Relaxed surfaces of BaZn2O3 (Cmc21)

Miller indices refer to the conventional cell with roughly a = 10.6 Å, b = 6.2 Å, c = 5.6 Å. A slab's termination, or an adsorbate's site, needn't be the most stable one. Unless it was free, the lattice is the bulk crystal's, which may come from another functional.

A (010) slab (8 Ba, 24 O and 16 Zn atoms), relaxed in r2SCAN+rVV10:
48
Lattice="5.5756 0 0 0 10.5042 0 0 0 26.4835" pbc="T T F"
O 3.466 2.172 7.903
O 3.466 8.332 7.903
Ba 1.579 5.252 8.348
Ba 4.443 0 8.834
Zn 1.867 1.836 8.766
Zn 1.867 8.668 8.766
O 4.001 5.252 9.047
Zn 4.302 3.355 9.141
Zn 4.302 7.149 9.141
O 1.474 0 9.17
O 0.649 3.11 9.455
O 0.649 7.394 9.455
O 3.317 2.891 10.851
O 3.317 7.613 10.851
Zn 1.477 3.404 11.28
Zn 1.477 7.1 11.28
O 4.265 0 11.692
Ba 1.559 0 11.752
O 1.364 5.252 11.86
Ba 4.183 5.252 11.869
Zn 4.299 1.906 12.172
Zn 4.299 8.598 12.172
O 0.582 2.297 12.588
O 0.582 8.207 12.588
O 3.37 2.297 13.896
O 3.37 8.207 13.896
Zn 1.511 1.906 14.311
Zn 1.511 8.598 14.311
Ba 1.395 5.252 14.614
O 4.152 5.252 14.623
Ba 4.347 0 14.732
O 1.477 0 14.791
Zn 4.265 3.404 15.204
Zn 4.265 7.1 15.204
O 0.529 2.891 15.632
O 0.529 7.613 15.632
O 3.437 3.11 17.028
O 3.437 7.394 17.028
O 4.262 0 17.314
Zn 1.514 3.355 17.342
Zn 1.514 7.149 17.342
O 1.213 5.252 17.437
Ba 1.655 0 17.649
Zn 4.655 1.836 17.717
Zn 4.655 8.668 17.717
Ba 4.367 5.252 18.136
O 0.678 2.172 18.58
O 0.678 8.332 18.58

A (110) slab (4 Ba, 12 O and 8 Zn atoms), relaxed in r2SCAN+rVV10:
24
Lattice="5.5756 0 0 0 6.0542 0 0 0 24.6897" pbc="T T F"
O 0.803 4.745 7.883
Ba 1.52 1.134 7.993
Zn 4.57 4.964 8.235
O 3.973 0.69 8.544
O 3.461 3.771 9.204
Zn 1.546 4.09 9.565
Zn 4.318 2.141 9.815
O 0.685 2.365 10.081
O 1.378 5.319 11.093
Ba 4.202 5.278 11.338
Zn 1.515 1.2 11.439
O 3.42 1.699 11.528
O 0.632 1.485 13.161
Zn 4.303 1.984 13.25
Ba 1.414 3.96 13.352
O 4.166 3.919 13.597
O 3.472 0.819 14.608
Zn 1.53 1.043 14.875
Zn 4.334 5.148 15.124
O 0.673 5.467 15.486
O 1.185 2.493 16.146
Zn 1.782 4.273 16.455
Ba 4.308 2.05 16.696
O 3.591 4.493 16.806

A (100) slab (4 Ba, 12 O and 8 Zn atoms), relaxed in r2SCAN+rVV10 with the first 10 atoms held:
24
Lattice="5.5756 0 0 0 6.0228 0 0 0 24.4256" pbc="T T F"
Ba 4.291 1.27 11.274
O 1.422 1.4 11.274
O 4.21 4.623 11.274
Ba 1.503 4.753 11.274
Zn 1.549 1.976 13.152
Zn 4.337 4.047 13.152
O 3.442 2.33 13.509
O 0.654 3.692 13.509
O 0.654 0.681 14.29
O 3.442 5.342 14.29
Zn 4.319 0.881 8.095
Zn 1.532 5.141 8.095
O 0.598 0.745 8.192
O 3.385 5.278 8.192
O 3.449 2.272 9.043
O 0.661 3.751 9.043
Zn 1.533 2.016 9.309
Zn 4.321 4.007 9.309
Zn 4.328 1.072 14.693
Zn 1.54 4.951 14.693
Ba 1.473 1.704 16.484
O 4.221 1.718 16.534
O 1.433 4.305 16.534
Ba 4.26 4.319 16.484

A (310) slab (8 Ba, 24 O and 16 Zn atoms), relaxed in r2SCAN+rVV10:
48
Lattice="5.5756 0 0 0 10.4499 0 0 0 26.4034" pbc="T T F"
Ba 4.349 3.69 7.761
O 1.301 3.727 7.925
O 0.829 10.217 8.1
Zn 4.616 10.335 8.517
Zn 4.46 7.146 8.778
O 0.73 6.997 8.906
O 3.566 8.802 8.886
Zn 1.525 5.238 9.071
Zn 1.581 8.736 9.051
O 4.224 1.596 9.338
O 3.509 5.571 9.252
Ba 1.551 1.741 9.45
O 0.63 4.657 10.813
Zn 4.316 5.103 10.998
O 1.366 9.041 11.053
Zn 4.295 1.928 11.334
Ba 4.234 8.981 11.478
O 3.36 3.572 11.705
O 0.541 1.79 12.013
Zn 1.467 3.504 12.14
Ba 1.436 6.692 12.212
Zn 1.452 0.05 12.274
O 4.141 6.534 12.372
O 3.29 0.684 12.491
O 0.502 9.947 13.912
O 1.354 4.097 14.031
Zn 4.24 0.131 14.13
Ba 4.224 3.939 14.191
Zn 4.254 7.128 14.263
O 3.329 8.842 14.391
O 0.572 7.059 14.699
Ba 1.447 1.651 14.926
Zn 1.507 8.704 15.069
O 4.153 1.59 15.35
Zn 1.528 5.528 15.406
O 3.418 5.974 15.59
Ba 4.338 8.89 16.954
O 1.436 9.035 17.066
O 0.721 5.06 17.151
Zn 4.313 5.393 17.332
Zn 4.369 1.895 17.352
O 0.778 1.83 17.517
O 3.518 3.634 17.497
Zn 1.672 3.485 17.625
Zn 1.828 0.296 17.886
O 3.617 0.414 18.304
O 4.089 6.904 18.478
Ba 1.561 6.941 18.642

A (110) slab (6 Ba, 18 O and 12 Zn atoms), relaxed in r2SCAN+rVV10 with the first 16 atoms held:
36
Lattice="5.5756 0 0 0 6.0542 0 0 0 29.9146" pbc="T T F"
O 3.442 1.663 11.435
Zn 1.549 1.177 11.565
Zn 4.337 2.006 13.125
O 0.654 1.521 13.255
Ba 1.503 3.987 13.446
O 4.21 3.922 13.56
O 3.442 0.843 14.436
Zn 1.549 0.976 14.921
Zn 4.337 5.266 14.994
O 0.654 5.399 15.478
O 1.422 2.32 16.355
Ba 4.291 2.255 16.468
O 3.442 4.721 16.66
Zn 1.549 4.236 16.79
Zn 4.337 5.065 18.35
O 0.654 4.579 18.48
Ba 1.543 1.117 8.037
O 0.832 4.72 7.963
Zn 4.586 4.972 8.22
O 4.04 0.722 8.445
O 3.483 3.78 9.205
Zn 1.571 4.055 9.64
Zn 4.362 2.138 9.757
O 0.71 2.328 10.153
O 1.425 5.292 11.18
Ba 4.259 5.253 11.311
Ba 1.471 0.989 18.604
O 4.212 0.95 18.734
O 3.497 3.914 19.761
Zn 1.575 4.103 20.158
Zn 4.359 2.186 20.275
O 0.695 2.461 20.71
O 1.252 5.52 21.47
Zn 1.798 1.27 21.694
Ba 4.331 5.124 21.878
O 3.62 1.522 21.952

A (010) slab (12 Ba, 36 O and 24 Zn atoms), relaxed in r2SCAN+rVV10 with the first 24 atoms held:
72
Lattice="5.5756 0 0 0 10.5042 0 0 0 32.5063" pbc="T T F"
O 3.442 2.235 13.923
O 3.442 8.269 13.923
Zn 1.549 1.879 14.277
Zn 1.549 8.626 14.277
Ba 1.503 5.252 14.512
O 4.21 5.252 14.642
O 1.422 0 14.853
Ba 4.291 0 14.983
Zn 4.337 3.374 15.218
Zn 4.337 7.131 15.218
O 0.654 3.017 15.572
O 0.654 7.487 15.572
O 3.442 3.017 16.934
O 3.442 7.487 16.934
Zn 1.549 3.374 17.288
Zn 1.549 7.131 17.288
Ba 1.503 0 17.523
O 4.21 0 17.653
O 1.422 5.252 17.864
Ba 4.291 5.252 17.995
Zn 4.337 1.879 18.229
Zn 4.337 8.626 18.229
O 0.654 2.235 18.584
O 0.654 8.269 18.584
O 3.552 2.183 7.9
O 3.552 8.322 7.9
Ba 1.669 5.252 8.339
Zn 1.94 1.833 8.726
Zn 1.94 8.671 8.726
Ba 4.517 0 8.83
O 1.55 0 9.138
O 4.084 5.252 9.054
Zn 4.382 3.352 9.159
Zn 4.382 7.152 9.159
O 0.737 3.106 9.437
O 0.737 7.399 9.437
O 3.423 2.898 10.878
O 3.423 7.606 10.878
Zn 1.574 3.397 11.254
Zn 1.574 7.108 11.254
O 4.341 0 11.636
Ba 1.625 0 11.716
O 1.456 5.252 11.823
Ba 4.286 5.252 11.865
Zn 4.372 1.87 12.21
Zn 4.372 8.634 12.21
O 0.666 2.3 12.564
O 0.666 8.204 12.564
O 3.454 2.3 19.942
O 3.454 8.204 19.942
Zn 1.584 1.87 20.297
Zn 1.584 8.634 20.297
Ba 1.499 5.252 20.641
O 4.244 5.252 20.683
Ba 4.413 0 20.79
O 1.553 0 20.87
Zn 4.361 3.397 21.252
Zn 4.361 7.108 21.252
O 0.635 2.898 21.628
O 0.635 7.606 21.628
O 3.525 3.106 23.069
O 3.525 7.399 23.069
Zn 1.595 3.352 23.347
Zn 1.595 7.152 23.347
O 4.338 0 23.369
O 1.296 5.252 23.453
Ba 1.729 0 23.676
Zn 4.727 1.833 23.781
Zn 4.727 8.671 23.781
Ba 4.457 5.252 24.167
O 0.764 2.183 24.606
O 0.764 8.322 24.606
